Relaxed structures: Y3Au on amorphous ZrO2

The learned potential PET-MAD made the oxide and the electrode by melting and quenching. DFT then relaxed the atoms toward forces of 0.1 eV/Å.

A periodic stack of oxide and electrode (Au11O84Y31Zr42), relaxed in r2SCAN:
168
Lattice="10.5 0 0 0 10.5 0 0 0 25.2342" pbc="T T T"
Zr 3.352 2.502 0.045
Zr 4.622 6.066 0.033
O 6.555 5.251 0.202
Zr 1.042 5.867 0.181
Zr 9.996 2.22 0.841
Zr 9.334 9.193 0.888
Zr 6.707 0.915 1.02
O 0.398 4.126 1.048
O 8.126 7.345 1.081
O 0.313 7.579 1.101
O 3.23 0.12 1.185
O 0.244 0.282 1.202
O 5.147 2.526 1.2
O 7.899 2.694 1.488
O 4.842 7.81 1.506
O 7.536 9.64 1.832
Zr 6.589 4.209 1.937
O 4.659 5.255 1.929
O 2.583 2.723 1.981
O 2.007 5.822 2.141
Zr 6.779 7.762 2.467
Zr 1.782 10.317 2.505
O 2.512 8.461 2.725
O 5.811 0.773 2.922
O 10.295 2.449 2.949
O 7.437 5.734 2.993
Zr 1.214 3.994 3.056
Zr 3.729 6.744 3.076
Zr 4.204 2.216 3.227
Zr 0.777 7.317 3.228
O 10.445 9.216 3.177
O 10.221 5.542 3.46
O 5.795 3.526 3.725
O 2.777 0.828 3.934
O 8.58 0.557 4.052
O 5.372 6.995 4.157
O 7.77 8.133 4.219
O 3.01 3.763 4.279
Zr 8.641 6.128 4.636
O 2.301 6.71 4.585
Zr 6.64 0.348 4.756
Zr 9.353 2.368 4.854
O 0.531 3.558 5.101
O 5.182 9.457 5.114
Zr 9.654 9.577 5.141
O 10.277 7.489 5.183
O 4.936 1.583 5.275
O 8.204 4.292 5.462
O 1.56 9.508 5.599
Zr 6.041 3.502 5.747
O 7.436 1.949 5.825
Zr 3.465 10.425 5.773
Zr 5.993 7.728 5.977
O 10.068 0.969 6.119
Zr 2.24 3.608 6.169
O 7.808 9.716 6.353
O 7.91 6.871 6.514
Zr 1.655 7.572 6.47
O 2.546 1.664 6.712
O 3.853 7.731 6.807
O 4.293 3.721 6.852
O 1.994 5.423 7.158
Y 1.033 0.398 7.796
Y 7.908 5.098 7.816
Y 4.242 5.685 7.817
Y 7.983 1.238 7.873
Y 8.559 8.397 8.091
Y 4.231 1.986 8.387
Y 3.844 8.84 8.843
Au 0.694 8.165 9.121
Au 10.103 2.728 9.256
Y 1.089 5.261 9.277
Au 6.389 7.098 9.525
Y 6.397 9.99 10.721
Y 10.037 0.218 11.044
Au 5.293 2.34 11.112
Y 8.043 3.679 11.077
Y 4.835 5.385 11.175
Au 3.328 10.429 11.193
Y 2.299 2.532 11.349
Y 8.815 7.273 11.369
Y 1.973 7.92 11.691
Au 0.09 4.969 12.073
Au 7.67 1.288 12.658
Y 2.566 5.05 13.581
Y 4.829 9.771 13.683
Y 5.535 2.944 13.984
Y 10.01 2.717 14.151
Y 6.291 6.59 14.238
Y 1.471 10.345 14.159
Y 8.301 9.553 14.259
Y 10.433 6.916 14.541
Au 3.175 7.664 14.626
Au 2.477 2.524 14.997
Au 0.832 4.75 16.228
Y 8.255 4.718 16.422
Au 10.132 10.028 16.393
Y 3.823 5.25 16.524
Y 3.998 1.071 16.861
Y 7.57 1.343 17.123
Y 5.419 8.526 17.106
Y 1.913 8.252 17.264
Y 0.613 1.875 17.633
Y 8.709 8.11 17.993
O 7.08 3.66 18.144
O 7.049 9.608 18.108
O 5.697 1.241 18.439
O 4.556 4.763 18.513
O 8.649 5.712 18.491
Zr 6.517 5.755 18.828
O 3.307 2.044 18.907
Zr 0.309 5.558 18.937
O 0.331 7.664 18.907
O 8.255 1.559 19.316
O 0.237 3.318 19.281
Zr 5.293 3.008 19.406
Zr 3.55 6.133 19.704
Zr 8.598 3.589 19.782
Zr 6.998 0.086 19.937
O 1.131 0.917 19.868
Zr 3.312 10.435 19.867
Zr 0.377 9.503 19.962
O 8.71 9.241 20.127
O 1.851 5.102 20.226
O 5.478 6.823 20.277
Zr 1.986 2.873 20.356
O 6.678 4.294 20.528
O 5.157 9.959 20.701
O 3.913 3.958 20.919
O 9.673 5.119 20.865
O 2.23 9.096 20.916
O 5.823 1.96 21.146
O 3.091 1.198 21.593
O 8.725 2.846 21.74
O 3.33 6.731 21.775
O 0.083 8.088 21.771
O 7.365 10.445 22.152
O 1.381 3.218 22.306
Zr 5.342 7.489 22.276
O 7.422 7.462 22.344
Zr 8.814 8.906 22.251
Zr 6.155 3.767 22.502
O 10.14 0.271 22.562
Zr 5.101 0.698 22.663
Zr 3.002 4.691 22.681
Zr 1.882 7.905 22.671
Zr 9.814 4.5 22.763
O 4.317 9.132 22.923
Zr 1.605 0.907 23.11
O 7.745 4.896 23.101
O 5.01 5.494 23.085
Zr 8.53 1.466 23.201
O 1.275 5.835 23.202
O 4.286 3.09 23.395
O 6.609 2.066 23.641
O 1.81 9.507 23.877
O 3.556 0.807 24.047
O 9.564 2.925 24.171
O 8.958 8.541 24.24
O 5.791 7.53 24.346
O 9.68 5.795 24.443
Zr 7.801 6.618 24.377
O 2.985 7.32 24.685
O 1.417 1.976 24.778
O 2.969 4.64 24.876
O 5.688 10.366 24.893
Zr 3.906 9.306 25.013
O 8.584 0.654 25.203

A periodic stack of oxide and electrode (Au11O84Y31Zr42), relaxed in r2SCAN:
168
Lattice="10.5 0 0 0 10.5 0 0 0 25.6106" pbc="T T T"
Zr 7.028 0.798 0.077
Zr 2.047 3.57 0.234
O 3.158 1.865 0.594
Zr 6.838 5.769 0.778
O 0.495 2.166 0.892
O 3.117 6.821 1.055
Zr 9.015 8.823 1.149
Zr 9.21 3.293 1.214
Zr 1.834 8.473 1.22
O 0.49 4.664 1.39
O 5.572 1.234 1.579
O 0 7.205 1.593
O 8.24 0.278 1.788
O 0.289 9.743 1.804
O 3.252 9.953 1.798
O 3.257 4.088 1.906
O 8.51 5.209 1.97
O 7.432 2.939 2.187
O 5.689 5.375 2.413
O 7.77 8.057 2.44
Zr 4.055 2.277 2.48
Zr 0.442 1.06 2.637
Zr 3.633 5.964 2.887
Zr 10.363 5.781 3.073
O 9.671 2.441 3.236
Zr 7.084 1.122 3.272
O 2.183 1.717 3.273
O 2.315 7.982 3.27
O 5.892 9.899 3.528
Zr 3.958 9.36 3.62
Zr 7.085 4.409 3.692
O 4.795 7.476 3.827
O 1.74 5.645 3.985
O 4.267 1.25 4.419
O 9.18 4.714 4.439
O 10.124 7.33 4.407
Zr 7.1 8.453 4.354
O 8.22 10.226 4.545
O 4.075 4.731 4.67
O 7.222 6.425 4.66
O 0.386 0.467 4.768
O 7.458 2.375 4.873
Zr 2.272 1.241 5.35
Zr 1.515 7.604 5.264
O 2.809 9.572 5.323
Zr 9.466 2.793 5.438
Zr 5.226 2.845 5.631
O 0.986 3.068 5.566
O 6.423 4.455 5.741
Zr 2.363 4.653 5.926
Zr 5.286 6.279 5.856
Zr 8.991 6.208 6.027
O 5.689 8.405 6.124
Zr 9.566 9.981 6.075
O 8.366 8.239 6.215
O 3.252 2.726 6.346
O 0.61 5.883 6.448
O 3.166 6.852 6.356
O 0.556 8.684 6.742
O 9.397 1.332 6.945
O 8.983 4.17 6.93
Y 3.871 9.019 7.308
O 5.801 2.339 7.549
Y 7.048 8.024 8.035
Y 6.962 4.318 8.062
Y 0.155 4.681 8.419
Y 3.513 2.715 8.493
Y 0.226 8.274 8.948
Y 3.742 5.999 9.035
Y 9.871 1.291 9.137
Y 6.358 0.97 9.188
Au 8.763 6.231 9.777
Au 8.268 9.516 10.401
Y 2.238 0.268 10.63
Au 1.409 3.163 10.618
Y 5.138 8.674 10.794
Au 2.396 7.92 10.885
Au 5.956 5.338 11.005
Y 8.553 3.608 11.361
Y 4.583 2.883 11.732
Y 0.69 5.909 11.936
Y 7.71 7.194 12.333
Au 10.406 1.014 12.354
Y 7.359 0.484 12.837
Y 4.22 6.22 13.431
Y 1.541 3.084 13.56
Y 0.129 8.923 13.562
Y 3.581 10.105 13.826
Au 6.051 8.701 14.241
Y 6.71 3.805 14.277
Au 4.146 2.415 14.557
Au 9.068 2.26 14.708
Au 1.577 6.384 14.748
Y 0.946 1.01 15.893
Y 7.866 7.152 16.006
Y 8.05 10.348 16.219
Y 10.253 4.727 16.318
Au 5.657 5.404 16.314
Y 3.114 4.178 16.832
Y 4.234 7.935 16.753
Y 4.428 0.796 16.993
Y 0.893 8.311 17.003
O 7.524 8.575 17.677
Y 7.101 3.159 17.77
O 0.672 4.658 18.302
O 4.729 9.521 18.313
O 3.329 4.498 19.044
O 0.449 7.492 19.069
Y 9.822 0.893 19.16
Zr 8.877 7.549 19.198
O 8.741 2.912 19.335
Zr 2.107 6.209 19.274
Zr 6.559 9.569 19.359
O 6.074 3.458 19.639
Zr 3.098 9.384 19.922
O 8.721 9.594 19.879
Zr 4.166 2.937 20.015
Zr 10.44 4.004 20.065
O 6.771 7.607 20.105
O 9.023 5.79 20.319
O 3.486 7.328 20.321
O 0.747 2.147 20.389
O 6.786 0.722 20.66
O 3.569 0.909 20.663
O 4.982 9.301 20.923
O 1.299 5.241 21
Zr 7.461 2.747 21.097
Zr 5.259 7.281 21.536
O 1.724 9.662 21.46
O 2.903 3.201 21.688
O 5.398 2.482 21.907
Zr 1.889 1.355 22.041
O 9.416 3.757 21.966
Zr 8.612 10.364 21.96
Zr 5.207 0.482 22.247
O 9.492 8.531 22.217
Zr 8.58 5.781 22.256
O 7.028 4.387 22.394
O 4.357 5.558 22.727
O 7.027 6.979 22.739
O 8.003 1.69 22.829
Zr 2.301 4.821 22.801
O 6.806 9.801 22.837
O 10.48 0.716 22.869
O 2.267 7.056 22.935
Zr 0.771 8.39 23.01
O 10.24 6.331 23.287
O 4.802 8.212 23.282
O 3.357 0.571 23.367
O 1.233 3.001 23.646
Zr 9.673 2.554 23.657
Zr 5.432 3.698 23.652
Zr 6.768 8.309 24.292
O 5.545 1.556 24.359
O 3.612 3.896 24.458
Zr 3.637 7.047 24.546
O 1.772 5.467 24.835
O 9.457 4.313 24.906
O 0.413 8.244 25.051
O 2.883 8.915 25.054
O 8.198 9.666 25.072
O 6.533 4.24 25.239
Zr 3.953 0.23 25.345
O 8.6 2.016 25.335
Zr 10.337 6.11 25.33
O 5.547 6.925 25.37
O 8.266 7.08 25.455
O 5.668 9.684 25.465

A periodic stack of oxide and electrode (Au11O84Y31Zr42), relaxed in r2SCAN:
168
Lattice="10.5 0 0 0 10.5 0 0 0 24.9277" pbc="T T T"
O 2.796 2.438 -0.001
Zr 7.51 9.643 0.005
Zr 4.039 4.194 0.169
O 5.738 5.484 0.238
Zr 7.304 2.201 0.256
O 1.698 8.313 0.272
O 9.075 3.575 0.517
O 2.646 5.54 0.702
O 0.819 1.038 0.773
O 9.626 9.052 0.827
O 8.544 0.77 0.942
O 5.983 0.519 1.017
O 3.372 0.13 1.355
Zr 5.996 7.099 1.521
O 0.235 6.256 1.601
O 1.088 3.487 1.74
O 8.076 5.875 1.672
O 4.559 8.444 1.678
O 6.807 3.344 1.825
O 7.254 8.693 1.94
Zr 2.459 1.944 2.113
Zr 2.286 8.931 2.134
O 3.953 3.579 2.202
Zr 9.285 7.569 2.21
Zr 9.983 0.206 2.358
Zr 8.696 4.034 2.675
Zr 1.64 5.221 2.707
Zr 5.24 10.149 2.8
O 2.469 7.084 2.978
O 1.528 0.326 3.075
O 0.311 8.715 3.117
O 9.537 2.219 3.265
O 5.962 6.542 3.38
O 4.075 1.304 3.508
Zr 5.572 2.969 3.462
O 6.578 1.257 3.691
O 3.51 9.237 3.926
O 10.27 4.741 3.96
O 8.984 10.264 4.08
O 7.303 4.061 4.171
O 8.796 7.308 4.248
O 1.918 2.579 4.311
O 6.108 9.441 4.491
O 2.628 5.197 4.569
Zr 2.577 0.339 4.891
Zr 6.667 7.564 4.919
Zr 2.854 7.351 4.982
Zr 10.411 2.585 5.125
Zr 7.488 0.401 5.332
Zr 10.185 8.995 5.296
O 4.977 3.564 5.357
O 0.775 7.003 5.503
O 0.63 0.607 5.619
Zr 9.583 5.863 5.742
Zr 2.962 3.648 5.817
O 4.771 7.203 5.786
O 1.961 9.06 5.989
O 8.032 9.069 6.138
O 9.016 3.84 6.196
Zr 6.846 4.189 6.293
O 7.541 6.257 6.326
O 3.328 1.454 6.44
O 6.914 1.974 6.613
O 1.133 3.174 6.878
Y 1.384 0.923 7.778
Y 5.084 1.475 7.805
O 5.653 4.799 7.818
Y 1.117 7.625 7.815
Y 4.58 6.687 7.858
Y 8.229 8.021 7.99
Y 8.753 2.616 8.122
Au 3.696 9.461 8.666
Y 1.583 4.299 8.836
Au 9.427 5.527 9.132
Y 6.491 4.598 9.813
Y 9.259 0.059 10.424
Y 5.882 9.453 10.447
Au 6.799 1.789 10.463
Au 0.854 2.048 10.564
Au 1.12 6.55 10.837
Y 1.956 9.376 10.844
Y 3.68 1.784 10.95
Y 8.392 7.133 11.461
Y 4.144 6.68 11.571
Y 9.263 3.676 11.794
Y 2.14 4.397 12.806
Y 5.978 3.25 13.071
Y 0.745 1.255 13.457
Y 0.69 7.772 13.476
Y 4.226 9.682 13.749
Y 7.985 10.239 13.841
Au 9.183 5.706 14.046
Au 3.475 2.032 14.2
Y 6.335 6.581 14.269
Au 3.378 6.491 14.445
Au 8.436 2.562 14.564
Au 0.194 9.801 15.393
Y 0.859 5.243 16.031
Y 5.896 1.457 16.127
Au 6.008 9.135 16.051
Y 4.026 4.202 16.154
Y 8.793 7.902 16.442
Y 2.608 8.338 16.635
Y 8.2 4.43 16.925
Y 1.758 1.435 17.03
O 1.332 6.71 17.621
Y 5.772 6.8 17.812
O 2.244 10.033 18.149
O 5.843 1.284 18.331
O 4.588 4.837 18.266
O 3.857 7.714 18.45
O 9.592 8.453 18.516
O 0.138 1.31 18.638
O 7.123 3.603 18.747
Zr 4.431 10.167 18.736
Zr 2.901 5.939 18.825
Y 7.976 1.426 19.072
O 9.494 4.582 19.104
Zr 10.327 6.514 19.061
Zr 5.035 3.002 19.229
Zr 0.474 9.826 19.337
Zr 0.374 3.164 19.663
Zr 7.767 8.367 19.761
O 6.048 9.574 19.852
O 1.334 5.066 20.06
O 6.361 6.639 20.069
O 1.293 7.93 20.073
Zr 7.775 5.072 20.236
O 8.906 10.201 20.293
O 9.214 2.464 20.696
O 3.774 5.665 20.68
O 3.58 9.7 20.695
O 9.071 6.851 20.773
O 6.846 1.533 21.042
O 6.081 4.2 21.005
O 3.969 2.899 21.08
O 1.086 10.394 21.116
Zr 2.849 1.111 21.291
O 1.486 2.729 21.281
Zr 2.499 4.51 21.844
Zr 2.24 8.412 21.83
O 7.21 8.556 21.848
Zr 5.352 6.102 21.884
Zr 5.439 9.546 21.861
Zr 8.775 0.924 22.065
O 4.383 7.857 22.189
Zr 5.811 2.669 22.377
O 4.571 0.916 22.465
O 7.383 5.913 22.504
O 2.223 6.465 22.656
Zr 8.851 7.612 22.75
O 0.437 8.155 22.949
O 4.318 4.589 23.039
O 2.483 10.127 23.325
O 10.249 1.478 23.37
O 9.029 9.656 23.352
O 7.256 0.948 23.477
O 7.338 3.549 23.546
O 1.318 4.305 23.604
O 9.668 6.051 23.921
O 5.569 9.511 23.972
Zr 0.52 9.92 24.281
Zr 1.153 6.465 24.4
Zr 4.309 0.536 24.546
O 5.253 2.448 24.473
Zr 7.838 5.294 24.505
O 7.564 7.558 24.522
Zr 0.495 2.841 24.717

A periodic stack of oxide and electrode (Au11O84Y31Zr42), relaxed in r2SCAN:
168
Lattice="10.5 0 0 0 10.5 0 0 0 25.0999" pbc="T T T"
Zr 0.242 7.264 0.043
O 5.843 4.08 0.092
Zr 7.537 5.413 0.114
Zr 6.957 8.811 0.165
O 8.573 3.23 0.392
Zr 4.112 5.719 0.538
Zr 6.797 2.194 0.595
O 7.442 0.184 0.765
O 3.584 7.75 1.12
O 10.369 1.559 1.308
O 8.167 7.459 1.269
O 2.374 0 1.467
O 0.451 4.056 1.529
O 10.19 9.475 1.64
O 5.159 1.712 1.809
O 3.293 4.39 1.851
O 5.951 8.911 1.98
O 7.973 4.866 2.055
O 5.412 6.14 2.088
O 0.258 6.918 2.114
O 7.636 1.989 2.561
Zr 9.282 3.174 2.657
Zr 0.92 0.392 2.801
Zr 1.464 5.307 2.797
Zr 6.428 0.199 2.897
Zr 9.183 8.152 2.879
Zr 4.375 7.878 3.041
Zr 4.018 2.754 3.239
Zr 6.749 5.506 3.472
O 8.111 9.789 3.744
O 2.577 7.011 3.756
O 10.352 4.684 3.873
O 4.497 9.659 3.902
O 2.558 1.365 4.026
O 10.223 1.683 3.954
O 5.323 4.11 4.099
O 8.188 6.852 4.228
O 0.368 9.351 4.196
O 2.508 4.188 4.304
O 5.599 1.441 4.365
O 7.89 4.007 4.527
O 5.437 6.869 4.599
Zr 9.495 0.109 5.492
Zr 4.128 0.429 5.615
Zr 3.98 5.102 5.559
Zr 9.263 5.179 5.641
Zr 1.516 8.078 5.564
Zr 1.721 2.654 5.673
Zr 6.543 2.867 5.719
Zr 6.734 7.843 5.924
O 0.109 6.721 6.203
O 8.076 1.475 6.318
O 2.874 6.652 6.426
O 8.22 9.226 6.447
O 2.729 9.484 6.391
O 0.188 3.941 6.497
O 5.422 9.347 6.516
O 0.353 1.238 6.601
O 5.501 4.301 6.787
O 7.957 6.413 6.775
O 5.385 1.509 6.937
Y 1.434 5.414 7.717
Y 6.857 0.1 7.781
Y 9.439 7.926 7.818
Y 4.068 8.015 7.776
Y 9.407 2.668 7.86
Y 4.061 2.904 8.02
Y 1.497 0.026 8.06
Y 6.807 5.375 8.31
Au 6.865 8.231 9.558
Au 7.003 2.252 9.858
Au 9.798 5.032 9.946
Au 3.387 5.615 9.879
Y 1.026 7.54 10.87
Y 8.818 10.178 10.948
Y 4.391 0.832 11.02
Y 1.656 3.395 11.033
Y 4.513 7.863 11.242
Au 1.377 0.129 11.269
Y 5.309 4.215 11.484
Y 8.011 6.619 11.748
Y 8.727 3.007 11.977
Au 6.2 1.916 13.137
Y 2.794 6.012 13.594
Y 2.789 9.483 13.578
Y 0.551 1.44 13.729
Au 5.464 6.697 13.658
Y 6.315 9.539 13.808
Y 9.793 8.547 13.998
Y 10.381 4.833 14.159
Y 3.72 2.647 14.368
Au 8.422 0.873 14.697
Y 6.987 4.469 14.708
Au 7.54 7.388 15.408
Au 1.293 7.383 15.644
Au 4.824 4.035 16.636
Y 6.034 1.323 16.707
Y 4.523 7.515 16.727
Y 2.267 0.261 16.881
Y 9.379 2.511 17.109
Y 2.057 4.7 17.052
Y 9.177 9.423 17.27
Y 9.246 5.997 17.363
O 3.317 9.047 17.763
O 0.645 9.817 18.203
O 7.446 2.252 18.386
Zr 1.498 7.805 18.359
O 5.739 0.145 18.568
O 0.464 2.35 18.623
O 0.521 6 18.792
O 2.86 0.92 18.882
O 7.602 5.979 18.893
O 5.129 7.552 18.968
O 8.034 9.031 19.231
O 2.482 4.277 19.261
Zr 7.248 4.011 19.436
O 5.13 4.107 19.377
Zr 7.619 0.555 19.512
Zr 4.152 9.772 19.572
Zr 0.331 4.124 19.731
Zr 0.569 0.605 19.833
Zr 3.624 2.614 19.835
Zr 4.01 5.818 19.761
Zr 6.953 7.463 19.946
O 2.22 9.146 20.233
O 9.284 1.445 20.619
O 8.872 4.284 20.752
O 4.432 1.004 20.955
O 1.698 2.07 20.964
O 5.736 6.219 21.193
O 6.652 2.99 21.253
O 2.951 6.677 21.284
O 4.968 8.958 21.367
O 7.25 0.158 21.543
O 0.722 4.946 21.606
O 8.44 7.292 21.573
O 0.067 9.625 21.562
O 3.72 3.678 21.687
Zr 8.386 2.266 22.246
Zr 1.868 8.682 22.162
Zr 8.681 9.289 22.345
Zr 9.357 5.542 22.362
Zr 5.38 0.223 22.661
Zr 2.513 1.992 22.818
Zr 5.162 7.34 22.782
Zr 5.513 3.688 22.906
Zr 2.203 5.564 22.91
O 0.635 7.058 22.922
O 2.938 10.353 22.971
O 9.721 3.457 23.101
O 7.395 4.859 23.184
O 6.713 8.823 23.166
O 9.052 0.623 23.394
O 4.404 2.008 23.522
O 4.279 5.394 23.542
O 3.332 7.839 23.504
O 6.779 1.936 23.597
O 1.905 3.719 23.833
O 1.016 1.373 24.127
O 9.086 8.717 24.296
O 9.474 5.783 24.491
O 1.161 9.066 24.464
O 5.057 9.917 24.589
O 6.03 6.88 24.706
Zr 10.19 0 24.946
Zr 0.178 3.127 24.859
O 1.935 6.086 25.044
Zr 3.176 9.431 25.077

A periodic stack of oxide and electrode (Au11O84Y31Zr42), relaxed in r2SCAN:
168
Lattice="10.5 0 0 0 10.5 0 0 0 24.9735" pbc="T T T"
Zr 1.952 7.831 0.126
Zr 1.866 2.797 0.178
Zr 9.398 0.017 0.306
Zr 7.067 3.359 0.278
Zr 9.573 5.804 0.815
O 3.078 1.352 0.941
O 0.378 1.396 1.106
O 5.51 9.723 1.149
O 8.241 1.754 1.249
O 2.787 9.197 1.223
O 5.602 2.02 1.282
O 0.507 4.14 1.266
O 3.108 4.048 1.354
O 5.72 4.617 1.351
O 0.779 6.767 1.426
O 3.407 6.639 1.548
O 6.087 7.358 1.667
O 8.361 4.375 1.923
O 8.361 9.623 1.881
Zr 6.745 0.408 2.28
O 8.863 6.889 2.419
Zr 4.399 8.354 2.374
Zr 2.013 0.416 2.463
Zr 9.735 2.788 2.454
Zr 1.926 5.358 2.521
Zr 7.059 5.943 2.697
Zr 4.891 3.209 2.894
O 0.926 2.01 3.397
O 0.398 9.685 3.43
O 3.439 1.764 3.526
O 3.157 9.545 3.558
Zr 8.948 8.749 3.752
O 5.679 9.596 3.822
O 5.963 1.661 3.895
O 3.363 4.386 3.86
O 6.3 4.394 3.875
O 0.559 4.451 3.944
O 4.681 7.138 4.118
O 8.952 2.077 4.155
O 1.993 6.688 4.216
O 7.336 6.767 4.559
Zr 4.146 0.355 4.946
Zr 2.102 2.943 4.907
Zr 1.735 8.662 4.899
Zr 0.036 0.776 4.96
Zr 7.483 0.802 5.189
O 10.185 7.722 5.224
Zr 3.765 5.817 5.502
Zr 5.909 8.23 5.497
O 7.754 9.146 5.516
Zr 0.338 5.821 5.588
Zr 6.943 4.908 5.814
O 3.621 9.046 5.947
O 4.875 4.205 6.081
O 7.205 2.83 6.24
O 2.065 4.667 6.201
O 3.383 1.866 6.26
O 0.621 2.374 6.295
O 5.738 0.319 6.447
O 9.005 5.02 6.383
O 5.631 6.447 6.515
O 0.996 9.899 6.498
O 9.02 0.751 6.656
Y 9.44 9.098 7.054
Y 9.126 2.805 7.313
Y 5.237 2.588 7.373
Y 1.841 1.286 7.881
Y 2.58 8.484 7.935
Y 2.139 5.119 8.412
Y 5.811 9.977 8.523
Y 9.172 5.779 8.704
Y 5.499 6.41 8.72
Au 7.868 8.184 9.495
Au 3.605 3.166 9.913
Au 0.879 9.933 10.013
Y 8.69 0.271 10.606
Au 3.324 7.84 10.586
Y 6.615 3.46 10.656
Y 0.479 3.196 10.813
Y 3.448 0.459 10.865
Au 0.784 6.217 10.892
Y 5.866 8.244 11.683
Y 8.549 6.362 12.025
Y 3.661 5.232 12.08
Y 1.404 8.452 12.78
Au 10.482 0.416 12.902
Y 8.932 2.669 13.633
Y 0.692 5.276 13.949
Y 2.137 1.989 14.005
Y 8.15 9.652 14.314
Y 4.573 9.839 14.332
Au 3.297 6.916 14.61
Y 6.187 6.493 14.681
Au 9.086 7.027 14.947
Y 5.672 2.911 15.04
Au 2.113 9.414 15.633
Au 7.76 1.45 16.244
Au 0.652 3.343 16.329
Y 3.159 4.616 16.382
Y 8.472 4.474 16.525
Y 10.471 0.517 16.568
Y 3.438 1.266 17.198
Y 0.533 7.275 17.168
Y 4.204 7.816 17.542
Y 7.527 9.133 17.983
O 1.36 0.713 18.301
O 3.919 5.425 18.366
Zr 5.66 4.241 18.584
O 6.095 7.51 18.625
O 4.015 10.028 18.564
O 7.795 4.292 18.685
O 2.301 7.553 18.731
O 9.772 6.607 18.79
O 6.642 0.285 19.063
Zr 7.784 1.969 19.075
Zr 1.06 2.566 19.181
Zr 2.035 9.587 19.234
O 1.135 4.582 19.464
O 3.059 2.115 19.821
Zr 9.439 4.896 19.814
O 5.922 2.593 19.94
O 9.581 2.736 19.934
Zr 2.747 5.878 20.034
Zr 4.905 0.599 20.163
O 8.028 8.688 20.174
Zr 9.929 7.984 20.463
O 5.728 5.146 20.618
Zr 6.338 7.189 20.595
O 0.776 9.464 20.765
O 8.339 6.279 20.989
O 4.188 7.207 20.971
O 1.07 6.653 21.127
O 5.756 9.422 21.137
O 3.211 10.05 21.079
O 8.118 1.082 21.321
O 0.824 1.594 21.35
O 2.856 4.526 21.625
O 9.975 4.524 21.812
O 7.731 3.711 21.852
O 4.607 1.75 22.005
Zr 2.633 2.432 21.967
Zr 5.808 3.516 22.002
Zr 9.492 2.478 22.137
Zr 7.717 9.756 22.095
O 9.53 8.953 22.316
Zr 4.077 8.694 22.375
Zr 1.123 5.36 22.714
O 6.852 7.625 22.656
Zr 0.888 10.152 22.707
Zr 8.176 5.639 23.001
O 2.181 8.553 23.145
O 1.085 3.337 23.336
O 2.411 0.993 23.485
O 9.842 0.957 23.479
O 5.088 9.923 23.623
O 6.058 4.846 23.653
O 6.358 2.188 23.781
O 10.125 6.268 23.802
O 3.737 3.258 23.976
O 2.381 5.853 24.226
O 4.593 7.343 24.212
O 7.739 9.77 24.2
O 8.716 4.036 24.27
Zr 4.581 1.215 24.396
Zr 6.431 8.222 24.753
O 0.383 9.3 24.794
Zr 4.265 5.319 24.89
O 7.82 6.576 24.888
